Relaxed surfaces of CuTb4S3 (R-3m)

Miller indices refer to the conventional cell with roughly a = 3.9 Å, c = 39.1 Å. A slab's termination, or an adsorbate's site, needn't be the most stable one. Unless it was free, the lattice is the bulk crystal's, which may come from another functional.

A (01-18) slab (4 Cu, 12 S and 16 Tb atoms), relaxed in r2SCAN:
32
Lattice="3.9022 0 0 0 16.0044 0 0 0 23.8536" pbc="T T F"
S 1.951 2.363 7.529
S 1.951 14.477 7.577
S 1.951 10.571 7.674
Tb 0 4.386 7.818
Cu 1.951 6.498 7.81
Tb 0 0.452 7.863
Tb 0 8.551 7.92
Tb 0 12.53 7.936
S 0 0.514 10.503
Tb 1.951 2.536 10.451
Cu 0 4.572 10.529
Tb 1.951 10.6 10.519
Tb 1.951 14.572 10.454
Tb 1.951 6.636 10.562
S 0 8.658 10.635
S 0 12.592 10.58
S 1.951 14.617 13.218
Tb 0 0.635 13.291
Cu 1.951 2.699 13.325
S 1.951 10.683 13.274
Tb 0 12.676 13.335
Tb 0 4.735 13.403
S 1.951 6.757 13.351
Tb 0 8.703 13.399
Tb 1.951 10.745 15.918
Tb 1.951 14.724 15.934
Cu 0 0.773 16.043
Tb 1.951 2.885 16.035
Tb 1.951 6.819 15.99
S 0 12.704 16.18
S 0 4.908 16.324
S 0 8.798 16.277

A (01-15) slab (8 Cu, 24 S and 32 Tb atoms), relaxed in r2SCAN:
64
Lattice="3.9022 0 0 0 28.7508 0 0 0 27.817" pbc="T T F"
Cu 0 28.631 7.538
S 1.951 10.285 8.335
Tb 0 12.196 8.323
S 0 24.679 8.335
Tb 1.951 26.679 8.319
S 1.951 6.515 9.119
Tb 0 8.492 9.05
S 0 20.924 9.148
Tb 1.951 22.896 9.069
Tb 0 4.699 9.82
Tb 1.951 19.111 9.846
S 0 17.151 9.923
S 1.951 2.747 9.965
Tb 0 0.655 10.306
Tb 1.951 15.144 10.374
Cu 0 13.142 10.738
Cu 1.951 27.412 10.877
Tb 1.951 11.063 11.194
Tb 0 25.378 11.176
S 0 9.063 11.622
S 1.951 23.434 11.659
Tb 1.951 7.141 11.952
Tb 0 21.526 11.982
S 0 5.232 12.399
S 1.951 19.605 12.425
Tb 1.951 3.284 12.731
Tb 0 17.644 12.729
S 0 1.399 13.107
S 1.951 15.721 13.091
Tb 0 13.719 13.461
Tb 1.951 28.219 13.507
Cu 0 26.17 13.85
Cu 1.951 11.66 13.967
Tb 0 9.61 14.31
Tb 1.951 24.111 14.356
S 1.951 7.68 14.71
S 0 22.109 14.726
Tb 0 5.795 15.086
Tb 1.951 20.186 15.088
S 1.951 3.847 15.418
S 0 18.225 15.392
Tb 1.951 16.304 15.835
Tb 0 1.938 15.865
S 1.951 0.016 16.195
S 0 14.395 16.158
Tb 1.951 12.451 16.641
Tb 0 26.767 16.623
Cu 0 10.418 16.94
Cu 1.951 24.687 17.079
Tb 0 22.686 17.443
Tb 1.951 8.424 17.511
S 0 6.332 17.852
S 1.951 20.679 17.894
Tb 1.951 4.38 17.997
Tb 0 18.719 17.971
S 0 2.564 18.697
Tb 0 14.934 18.748
S 1.951 16.906 18.669
Tb 1.951 0.587 18.767
Tb 0 11.151 19.498
S 1.951 13.151 19.482
Tb 1.951 25.634 19.494
S 0 27.544 19.482
Cu 1.951 9.199 20.279

A (0 1 -1 11) slab (10 Cu, 30 S and 40 Tb atoms), relaxed in r2SCAN:
80
Lattice="3.9022 0 0 0 36.2476 0 0 0 27.7109" pbc="T T F"
S 0 3.692 8.16
Cu 0 35.476 8.152
Tb 0 20.469 8.269
S 1.951 22.437 8.269
Tb 1.951 1.619 8.37
S 0 7.685 8.566
Tb 1.951 5.625 8.668
Tb 0 24.275 8.933
S 1.951 26.27 8.951
S 0 11.622 9.141
Tb 1.951 9.655 9.155
Cu 1.951 34.42 9.258
Tb 0 28.171 9.578
S 1.951 30.129 9.556
Tb 1.951 13.611 9.789
Cu 0 15.841 9.942
Tb 0 32.148 10.09
Tb 1.951 17.955 10.366
Tb 0 35.858 10.744
S 0 19.903 10.846
S 1.951 1.583 11.027
Tb 0 3.509 10.993
Tb 1.951 21.849 11.053
S 1.951 5.462 11.301
Tb 0 7.426 11.419
S 0 23.818 11.538
S 1.951 9.343 11.772
Tb 1.951 25.814 11.794
Tb 0 11.341 12.029
S 0 27.714 12.195
Tb 1.951 29.702 12.428
Cu 1.951 13.336 12.474
Tb 0 15.45 12.689
Cu 0 31.711 12.81
S 1.951 17.479 13.146
Tb 1.951 33.681 13.159
Tb 0 19.427 13.482
S 0 35.65 13.525
Tb 1.951 1.322 13.702
S 0 3.286 13.855
S 1.951 21.409 13.855
Tb 1.951 5.249 14.009
S 0 7.169 14.186
Tb 0 23.392 14.229
Tb 1.951 9.137 14.552
S 1.951 25.34 14.565
Cu 0 11.108 14.901
Tb 0 27.369 15.022
Cu 1.951 29.482 15.237
Tb 1.951 13.116 15.283
S 0 15.105 15.516
Tb 0 31.478 15.682
Tb 1.951 17.004 15.917
S 1.951 33.476 15.939
S 0 19 16.173
Tb 0 35.392 16.291
S 1.951 1.109 16.41
Tb 0 3.062 16.718
S 1.951 4.988 16.684
Tb 1.951 20.97 16.658
S 0 22.916 16.865
Tb 0 6.961 16.967
Tb 1.951 24.864 17.345
Tb 0 10.671 17.621
Cu 0 26.977 17.768
Tb 1.951 29.208 17.921
Tb 0 14.648 18.133
S 1.951 12.69 18.155
Cu 1.951 8.398 18.453
S 0 31.196 18.57
Tb 1.951 33.164 18.556
S 1.951 16.549 18.76
Tb 0 18.544 18.778
Tb 1.951 0.946 19.043
S 0 35.134 19.145
Tb 1.951 4.952 19.341
S 1.951 20.381 19.442
Tb 0 22.349 19.442
S 0 2.879 19.551
Cu 0 7.343 19.559
